Relaxed structures from a DFT study of gaseous ScCl2Br; name: bromodichloroscandium

They can include metastable forms and fragments. An ion may have rearranged or come apart. Learned potentials proposed many of the starting structures.

The neutral form of ScCl2Br (1 Br, 2 Cl and 1 Sc atoms, singlet), relaxed in ωB97X-D3(BJ):
4
pbc="F F F"
Sc 0.018 0.02 -0.023
Cl -0.465 -0.108 -2.233
Cl 1.642 1.427 0.691
Br -1.195 -1.339 1.565

The cation of ScCl2Br (1 Br, 2 Cl and 1 Sc atoms, charge +1, doublet), relaxed in ωB97X-D3(BJ):
4
pbc="F F F"
Sc 0.756 -0.124 -0.136
Cl -1.016 -0.07 -1.593
Cl 1.387 1.692 0.912
Br -1.127 -1.497 0.817

The anion of ScCl2Br (1 Br, 2 Cl and 1 Sc atoms, charge -1, doublet), relaxed in ωB97X-D3(BJ):
4
pbc="F F F"
Sc 0.021 0.02 -0.025
Cl -0.096 -0.419 -2.373
Cl 1.532 1.679 0.802
Br -1.458 -1.28 1.596

The neutral form of ScClBr (1 Br, 1 Cl and 1 Sc atoms, doublet), relaxed in ωB97X-D3(BJ):
3
pbc="F F F"
Sc -0.043 0.009 0.027
Cl -1.99 0.556 1.221
Br 2.033 -0.565 -1.248

The cation of ScClBr (1 Br, 1 Cl and 1 Sc atoms, charge +1, singlet), relaxed in ωB97X-D3(BJ):
3
pbc="F F F"
Sc 0.425 0.656 -0.064
Cl -1.557 0.787 0.836
Br 1.131 -1.443 -0.772

The anion of ScClBr (1 Br, 1 Cl and 1 Sc atoms, charge -1, singlet), relaxed in ωB97X-D3(BJ):
3
pbc="F F F"
Sc -0.047 0.002 0.026
Cl -1.996 0.562 1.248
Br 2.043 -0.565 -1.274
